Relaxed structures: amorphous Hf68Si19Zr13 oxide

A learned potential made each cell by melting and quenching, and DFT then relaxed it at 0 K.

A cell of the glass, with its volume free (Hf23O66Si6Zr4), relaxed in r2SCAN+rVV10:
99
Lattice="10.8058 0 0 0 10.8058 0 0 0 10.8058" pbc="T T T"
O 8.114 2.347 0.082
O 0.954 6.893 0.058
O 4.945 8.488 0.091
Hf 3.19 7.202 0.215
Zr 9.028 4.094 0.293
O 8.823 10.143 0.441
O 3.984 0.106 0.533
Hf 1.105 2.303 0.513
O 7.416 5.175 0.646
O 0.788 0.241 0.726
O 4.731 6.109 0.913
Si 8.794 8.593 0.935
Hf 4.414 2.219 1.047
O 7.207 8.248 1.287
O 2.144 8.614 1.289
O 10.302 2.832 1.63
Hf 5.872 9.931 1.553
O 2.525 1.847 1.84
O 9.945 5.583 1.757
Hf 2.496 10.507 1.829
O 2.349 5.978 1.851
O 9.925 8.398 2.041
O 5.901 1.276 2.057
Hf 0.735 7.261 2.132
O 4.549 3.692 2.259
O 4.308 9.523 2.754
Hf 3.914 5.401 2.874
O 8.473 1.679 2.96
Si 9.802 2.534 3.166
O 7.049 10.287 3.165
Si 7.013 1.1 3.312
Si 9.46 5.499 3.303
O 5.141 6.782 3.528
O 8.025 6.07 3.7
O 9.483 3.976 3.837
O 2.457 10.766 3.807
O 10.636 6.478 3.93
O 2.097 7.885 3.92
O 0.179 1.844 3.962
O 10.526 9.847 4.358
O 2.78 5.25 4.603
O 6.569 1.85 4.653
Hf 3.626 9.224 4.652
Hf 6.607 6.868 4.762
Hf 0.977 0.415 5.051
O 4.11 2.855 5.188
O 7.594 8.536 5.208
Hf 1.32 6.624 5.318
O 4.97 10.638 5.606
O 5.061 8.114 5.803
Hf 9.419 9.206 5.784
O 0.702 4.787 5.941
Hf 2.62 3.77 6.081
O 2.23 9.814 6.12
O 8.113 0.17 6.193
Hf 5.373 1.804 6.22
O 1.736 1.839 6.315
O 6.161 5.87 6.446
O 0.03 7.903 6.599
O 2.66 7.319 6.69
Hf 6.441 9.584 6.685
O 9.562 2.509 6.837
O 10.529 0.015 6.851
O 8.95 5.688 7.025
Si 9.199 0.976 7.126
O 3.725 4.983 7.266
Hf 10.405 4.217 7.518
Hf 4.511 6.875 7.458
O 8.371 8.834 7.624
O 6.577 2.972 7.684
O 3.869 2.421 7.756
Zr 1.726 8.839 7.802
Hf 7.262 4.951 7.914
O 5.818 0.354 7.968
O 1.544 3.664 8.066
O 5.591 8.547 8.217
Hf 2.059 1.649 8.276
Hf 9.357 7.377 8.502
O 0.236 5.984 8.619
O 8.762 0.752 8.694
O 2.738 10.551 8.686
O 7.501 6.628 8.976
O 3.21 7.989 9.043
O 0.074 9.068 9.048
Hf 3.978 4.013 9.066
O 8.875 4.17 9.056
O 5.348 5.613 9.074
Zr 4.644 9.943 9.409
O 0.393 1.594 9.47
Zr 6.947 1.683 9.464
O 2.682 5.424 9.878
Si 1.047 5.556 9.966
Hf 10.216 10.666 9.998
O 2.831 2.61 10.197
O 5.379 2.913 10.182
O 6.254 0.014 10.44
O 0.396 4.197 10.55
O 9.078 7.621 10.482
Hf 6.456 6.701 10.785

A cell of the glass, with its volume free (Hf22O66Si6Zr5), relaxed in r2SCAN+rVV10:
99
Lattice="10.881 0 0 0 10.881 0 0 0 10.881" pbc="T T T"
O 9.23 1.525 0.068
O 2.519 10.534 0.223
Si 0.75 4.807 0.417
O 2.341 5.198 0.357
O 5.888 7.088 0.424
Hf 7.749 0.195 0.567
O 8.306 4.136 0.704
O 5.735 4.546 0.853
O 3.433 8.178 0.901
Zr 7.584 6.027 1.002
O 2.724 2.107 1.12
O 0.338 3.491 1.288
Zr 10.208 8.071 1.276
O 0.281 6.043 1.417
Hf 5.542 8.77 1.453
Hf 9.282 2.753 1.837
O 4.081 5.79 2.041
O 7.207 9.783 2.034
O 7.709 1.454 2.235
Hf 2.578 9.636 2.238
O 8.545 7.394 2.287
O 10.614 1.422 2.526
Zr 2.104 6.297 2.452
O 1.148 8.179 2.455
O 4.492 10.164 2.534
O 9.853 9.625 2.645
Hf 1.558 2.379 2.679
Si 5.298 4.826 2.68
O 6.674 5.692 2.949
O 5.498 3.269 3.028
O 1.804 0.308 3.086
O 1.873 4.414 3.208
O 5.931 8.141 3.438
O 8.696 3.484 3.575
Hf 8.144 8.958 3.661
Zr 7.04 2.485 4.011
Hf 10.823 10.868 4.007
O 3.001 8.802 4.098
O 2.967 2.441 4.235
O 4.674 5.242 4.341
O 5.404 1.119 4.476
O 2.212 6.523 4.516
Hf 4.958 9.807 4.533
O 0.262 1.795 4.884
Hf 6.163 6.588 4.887
O 8.05 7.331 5.024
O 6.897 9.962 5.032
Hf 2.8 4.54 5.079
Si 1.751 8.098 5.106
O 9.305 10.088 5.063
Si 4.057 1.688 5.174
O 0.171 7.556 5.313
O 1.152 9.803 5.368
O 6.785 4.138 5.654
O 3.677 0.198 5.799
O 8.004 1.698 5.831
O 5.029 8.179 5.782
O 4.184 2.928 6.228
O 1.313 3.855 6.151
Si 0.647 2.413 6.319
Hf 9.512 7.216 6.435
O 2.455 8.169 6.623
Hf 8.034 10.666 6.622
O 3.468 5.495 6.838
Hf 8.243 3.405 6.923
O 5.898 6.24 6.983
Hf 2.188 10.344 7.041
O 1.51 1.31 7.137
O 8.991 5.34 7.082
O 10.195 2.647 7.229
Hf 5.235 4.336 7.22
Hf 4.127 7.291 7.362
O 8.735 8.852 7.408
O 6.355 10.852 7.662
O 6.553 3.052 8.025
O 9.433 0.231 8.365
O 10.279 7.184 8.352
O 3.713 9.712 8.479
O 1.046 9.71 8.578
O 8.736 3.415 9.025
Hf 10.033 9.134 9.059
Hf 5.27 0.209 9.235
Hf 10.173 1.893 9.221
Hf 9.319 5.547 9.183
O 4.875 4.537 9.283
O 3.588 7.159 9.341
O 3.734 1.44 9.582
O 7.351 5.511 9.662
O 0.092 4.62 9.854
Hf 2.454 8.804 9.947
O 1.088 1.607 9.954
Zr 6.746 3.585 10.066
O 6.571 1.477 10.304
O 0.614 8.329 10.55
Si 2.512 1.282 10.631
O 5.961 9.91 10.686
Hf 4.293 5.788 10.782
O 9.172 6.834 10.77
O 9.102 9.583 10.798

A cell of the glass, with its volume free (Hf23O68Si7Zr4), relaxed in r2SCAN+rVV10:
102
Lattice="10.9292 0 0 0 10.9292 0 0 0 10.9292" pbc="T T T"
Hf 2.68 1.222 0.1
O 4.207 8.151 0.064
Hf 8.26 10.819 0.164
O 8.887 1.837 0.342
O 5.638 4.491 0.287
Si 5.889 8.106 0.395
O 1.741 8.717 0.442
O 4.445 2.221 0.807
O 10.1 7.412 0.753
Hf 1.468 4.645 0.989
O 8.404 5.073 1.055
Si 3.213 8.964 1.092
O 3.733 10.507 1.165
O 0.615 0.415 1.309
O 10.683 3.399 1.269
Hf 10.881 9.239 1.552
O 6.766 0.284 1.716
Zr 8.667 3.196 1.973
O 5.965 8.077 1.989
Zr 5.127 4.064 2.139
O 9.104 10.166 2.062
O 0.642 5.83 2.265
Hf 4.93 0.894 2.364
O 2.64 1.496 2.38
O 6.729 2.884 2.364
O 2.946 4.223 2.372
Hf 9.641 6.223 2.423
O 3.161 8.319 2.577
Si 1.265 0.697 2.759
O 10.388 8.092 3.245
O 1.468 10.068 3.212
O 9.477 4.453 3.431
O 5.49 5.51 3.372
Zr 7.983 0.229 3.475
O 9.027 1.938 3.628
O 4.533 2.55 3.618
O 8.112 6.946 3.65
Hf 6.084 7.284 3.828
O 0.786 1.771 3.899
Hf 2.505 3.028 3.917
Si 2.909 9.252 3.91
O 3.941 10.583 3.915
O 7.084 9.245 4.246
O 6.172 0.817 4.285
O 4.487 8.349 4.733
Hf 9.035 8.477 4.675
Hf 10.211 3.202 4.85
O 1.108 4.144 4.981
O 9.166 10.474 5.058
O 2.109 8.752 5.233
Hf 5.477 10.07 5.421
Zr 5.372 2.348 5.555
O 3.401 3.174 5.717
O 3.746 5.925 5.947
O 6.371 7.014 6.017
O 6.159 4.079 6.129
O 9.249 4.244 6.182
O 10.254 1.736 6.436
O 8.994 7.488 6.36
O 4.659 0.819 6.572
O 7.445 1.895 6.63
Hf 3.247 7.827 6.58
O 7.054 10.229 6.708
Hf 2.195 4.61 6.751
Hf 8.796 0.277 7.043
Si 7.615 7.159 7.117
O 4.575 9.365 7.118
O 1.731 0.841 7.176
Hf 5.247 5.494 7.285
Hf 7.859 3.679 7.384
Si 0.535 1.816 7.572
O 1.906 6.419 7.627
O 10.19 9.925 7.615
O 0.931 3.384 7.787
O 7.355 5.698 7.832
Hf 3.373 0.016 8.111
O 3.696 4.36 8.076
O 2.343 8.946 8.239
O 7.199 8.133 8.286
O 4.326 7.015 8.371
Hf 6.342 9.835 8.629
O 6.048 4.035 8.838
O 10.662 1.395 8.954
O 7.915 0.155 9.055
Hf 0.459 9.655 9.086
O 8.759 3.708 9.242
O 3.637 1.869 9.274
Hf 2.637 7.096 9.446
O 0.472 7.601 9.444
O 4.73 10.533 9.471
O 8.903 6.488 9.57
O 1.921 10.911 9.718
Hf 4.296 3.663 9.859
Hf 7.4 5.249 10.128
Hf 10.406 2.99 10.211
Si 10.319 6.654 10.212
O 0.115 5.181 10.353
O 2.92 5.391 10.547
O 6.353 6.826 10.537
O 10.041 9.844 10.631
O 1.643 2.895 10.718
O 6.769 9.356 10.71

A cell of the glass, with its volume free (Hf23O66Si6Zr4), relaxed in r2SCAN+rVV10:
99
Lattice="10.6774 0 0 0 10.6774 0 0 0 10.6774" pbc="T T T"
O 7.533 3.552 0.121
Hf 6.866 5.441 0.33
Hf 3.593 6.127 0.354
O 1.722 6.885 0.477
Hf 3.446 0.316 0.616
O 7.853 0.938 0.6
O 0.548 3.62 0.571
O 9.086 9.243 0.592
O 5 4.525 0.789
Hf 10.535 0.069 0.945
O 3.996 2.195 1.016
Si 1.565 8.391 0.961
Si 7.677 2.46 1.278
O 3.061 9.032 1.357
Zr 7.334 9.477 1.536
O 1.734 0.66 1.621
O 2.852 4.782 1.729
O 5.132 10.525 1.954
O 6.288 2.423 2.171
O 8.952 2.806 2.185
Hf 1.037 4.267 2.344
O 6.972 5.792 2.3
O 3.938 6.901 2.346
O 0.604 8.502 2.262
Hf 4.296 3.482 2.494
O 6.205 8.156 2.61
O 10.015 5.431 2.698
O 2.398 2.78 2.944
Hf 4.291 8.898 3.033
O 7.801 10.627 3.117
O 10.428 0.382 3.154
O 8.587 7.951 3.165
Si 7.204 6.972 3.472
O 1.629 6.067 3.595
Hf 10.49 7.194 3.563
Zr 1.599 1.122 3.732
Si 3.25 6.257 3.698
Hf 6.176 1.069 3.789
Hf 8.921 4.005 3.819
O 0.179 3.315 4.059
O 4.083 4.907 4.129
O 2.684 10.094 4.068
O 4.649 2.311 4.266
O 7.498 2.644 4.359
O 8.043 5.772 4.462
O 3.486 7.621 4.601
O 5.247 9.977 4.554
Hf 9.19 10.285 4.635
O 6.521 7.467 4.992
O 0.209 8.89 5.028
O 2.133 2.254 5.458
O 7.197 0.511 5.577
O 10.14 6.726 5.605
Hf 3.83 3.441 5.79
O 8.342 8.923 5.882
Hf 2.67 9.056 5.932
O 9.73 1.007 5.957
O 9.266 3.785 5.957
O 2.219 4.727 6.004
Hf 6.303 9.321 6.139
Hf 0.635 3.475 6.182
Hf 7.896 2.359 6.322
Hf 8.148 6.81 6.252
O 6.067 3.275 6.619
Si 0.065 8.048 6.612
O 2.863 0.119 6.753
O 1.628 7.424 6.839
O 4.415 8.588 6.946
O 4.471 5.226 6.987
O 7.303 5.403 7.295
O 0.491 9.541 7.328
Si 5.918 4.656 7.519
O 0.683 2.165 7.705
O 3.852 2.721 7.721
Zr 2.481 5.74 7.801
O 9.611 7.538 7.78
O 5.895 10.561 7.785
O 6.896 7.967 7.887
Hf 10.258 0.516 7.965
O 0.826 4.593 8.113
Hf 4.008 0.736 8.152
O 8.362 1.812 8.203
O 8.767 10.082 8.688
Zr 5.058 8.316 8.97
O 5.788 4.501 9.118
O 3.451 7.029 9.07
Hf 7.205 0.605 9.312
Hf 8.44 8.201 9.333
Hf 1.179 3.032 9.521
O 5.472 1.533 9.62
O 3.918 9.914 9.594
O 2.758 1.623 9.68
O 2.864 4.51 9.657
Hf 4.429 3.198 9.938
O 10.631 1.215 9.967
O 6.697 9.342 10.166
O 8.322 6.582 10.39
O 5.455 6.969 10.55
O 0.998 9.467 10.569

A cell of the glass, with its volume free (Hf22O66Si6Zr5), relaxed in r2SCAN+rVV10:
99
Lattice="10.6967 0 0 0 10.6967 0 0 0 10.6967" pbc="T T T"
O 4.795 3.583 0.065
O 4.327 7.58 0.097
O 6.523 10.639 0.192
O 10.55 6.942 0.443
O 7.666 2.872 0.456
Si 2.693 7.796 0.454
O 9.381 9.434 0.763
Hf 2.317 0.205 0.989
Si 9.333 7.817 0.951
O 9.996 2.304 1.541
O 2.384 2.146 1.59
O 3.959 9.813 1.637
O 0.914 4.677 1.682
O 3.977 5.433 1.743
Si 8.498 3.132 1.838
O 5.218 1.7 1.891
Hf 4.003 3.39 1.976
O 2.433 7.677 2.071
O 8.736 4.674 2.161
O 0.985 10.403 2.276
O 8.82 7.425 2.443
Hf 2.08 5.794 2.939
O 7.954 2.355 3.133
Hf 0.988 2.743 3.063
O 5.649 3.837 3.09
O 5.625 7.929 3.097
O 7.055 10.432 3.251
O 2.641 3.927 3.481
Zr 3.812 8.771 3.459
Zr 5.509 5.734 3.573
Hf 6.184 1.441 3.677
Hf 7.533 8.617 3.693
Hf 9.342 5.654 3.849
O 10.291 1.458 4.027
Hf 0.351 10.3 4.147
O 4.454 10.688 4.058
O 2.099 1.389 4.186
O 10.484 3.914 4.246
O 0.624 6.343 4.217
O 3.655 6.528 4.21
O 7.336 6.505 4.29
O 9.487 9.049 4.392
O 1.984 9.177 4.623
Si 3.504 1.036 4.883
O 4.636 2.196 5.087
O 8.261 4.386 5.103
Hf 9.057 2.577 5.191
O 7.196 1.789 5.515
O 5.497 5.022 5.51
O 7.274 8.927 5.737
O 4.172 8.5 5.776
O 9.342 6.551 5.876
O 2.304 4.869 6.137
O 3.034 0.316 6.238
O 10.451 10.636 6.182
Hf 7.342 5.836 6.373
Hf 0.734 6.177 6.411
Hf 4.045 6.276 6.357
Zr 9.247 8.734 6.49
O 0.413 8.166 6.71
Hf 2.285 9.057 6.69
Hf 5.86 2.491 6.918
O 5.773 7.041 7.05
Zr 5.668 9.17 7.05
O 2.426 7.131 7.178
O 5.411 0.539 7.255
O 9.448 2.416 7.267
O 7.219 4.133 7.499
O 4.028 2.695 7.776
O 1.544 2.068 7.876
Hf 10.644 0.738 7.995
Hf 2.351 3.94 7.964
O 8.116 6.974 7.995
Hf 3.277 0.832 8.171
O 0.579 5.186 8.172
O 3.991 5.273 8.189
O 9.152 9.829 8.23
O 1.564 10.266 8.158
O 3.937 9.41 8.299
O 6.729 2.115 8.825
Hf 8.43 3.264 8.927
O 6.441 9.053 8.975
Si 7.704 6.391 9.471
O 8.764 5.155 9.707
O 9.149 1.146 9.784
O 6.212 5.901 9.811
O 10.371 3.279 9.918
O 2.341 4.151 9.954
Hf 8.125 9.837 9.956
O 4.06 0.773 10.104
Hf 4.241 5.479 10.161
Zr 4.821 9.477 10.236
O 0.885 0.92 10.339
Hf 0.56 5.189 10.351
O 2.231 6.476 10.364
O 8.08 7.648 10.522
O 2.341 9.205 10.486
Hf 5.873 1.883 10.663
Si 10.348 1.859 10.693

A cell of the glass, with its volume free (Hf23O68Si7Zr4), relaxed in r2SCAN+rVV10:
102
Lattice="10.8957 0 0 0 10.8957 0 0 0 10.8957" pbc="T T T"
O 0.02 2.6 0.041
O 3.346 0.475 0.087
O 7.699 4.572 0.221
Hf 7.885 0.519 0.32
Hf 4.198 5.837 0.483
O 6.808 9.658 0.515
O 4.804 7.855 0.608
O 6.067 1.48 0.825
O 0.976 0.579 0.977
O 0.136 7.594 0.967
O 8.526 2.248 1.197
O 2.561 4.435 1.317
Hf 6.682 3.315 1.525
O 5.429 4.967 1.646
Hf 0.763 5.691 1.625
Hf 7.881 6.121 1.64
O 9.454 10.787 1.57
O 2.654 6.747 1.819
Hf 10.381 1.754 1.902
Hf 2.676 0.207 2.034
O 9.668 5.3 2.016
Hf 5.619 9.098 2.074
O 8.96 7.902 2.309
O 1.869 9.154 2.375
Zr 10.518 9.197 2.411
O 3.053 2.079 2.482
O 4.667 10.842 2.524
O 0.676 3.368 2.63
Si 2.325 3.479 2.638
O 6.606 7.377 2.654
O 7.624 4.465 2.912
Si 2.699 7.883 2.946
O 4.192 8.351 3.315
O 6.696 2.026 3.415
O 0.906 0.388 3.514
O 0.418 5.802 3.633
O 6.614 9.808 3.691
O 9.317 2.47 3.881
O 9.18 10.006 3.927
Hf 9.506 4.644 3.972
Hf 7.923 8.29 3.991
O 2.839 4.13 4.056
O 10.805 8.269 4.26
Hf 5.421 0.554 4.389
O 2.384 7.497 4.514
Si 7.804 2.397 4.568
O 3.219 10.635 4.643
O 8.358 6.267 4.71
Si 1.727 0.396 4.956
O 4.536 2.22 5.005
Si 3.975 3.71 5.16
O 5.125 4.828 5.158
O 7.862 3.803 5.448
Hf 0.715 6.693 5.402
Hf 4.015 8.685 5.421
O 1.635 1.893 5.523
O 5.722 7.493 5.623
O 7.299 1.327 5.74
Hf 10.016 9.646 5.679
O 10.754 4.646 5.763
Hf 6.756 5.601 5.911
O 8.253 8.693 5.973
O 5.43 10.082 6.006
O 1.046 10.316 6.071
Zr 1.129 3.388 6.706
O 3.237 3.782 6.666
O 10.845 8.033 6.747
O 2.093 6.158 6.812
O 3.043 8.636 7.069
Hf 6.598 8.703 7.114
O 9.451 10.722 7.312
O 7.109 6.676 7.646
Zr 7.05 2.121 7.71
O 6.224 4.253 7.667
Hf 1.333 9.057 7.894
O 5.072 1.987 7.998
O 0.332 2.34 8.254
O 1.063 4.626 8.446
Si 1.976 5.969 8.412
Hf 4.293 3.849 8.479
O 5.294 8.734 8.612
O 8.355 3.279 8.751
O 9.395 5.648 8.841
O 7.806 9.231 8.776
Si 9.218 10.081 8.766
O 1.556 10.69 8.884
O 1.313 7.284 9.093
Hf 7.438 5.204 9.185
O 10.344 8.964 9.18
O 3.312 5.546 9.276
O 6.804 0.926 9.354
O 3.021 2.51 9.372
Zr 10.295 3.782 9.444
O 9.314 0.364 9.845
Hf 1.496 1.339 10
O 5.771 6.125 10
Hf 10.223 7.12 10.044
Hf 4.879 1.474 10.083
Hf 6.345 8.117 10.087
O 5.227 3.489 10.276
O 8.183 7.099 10.626
O 0.154 5.315 10.674
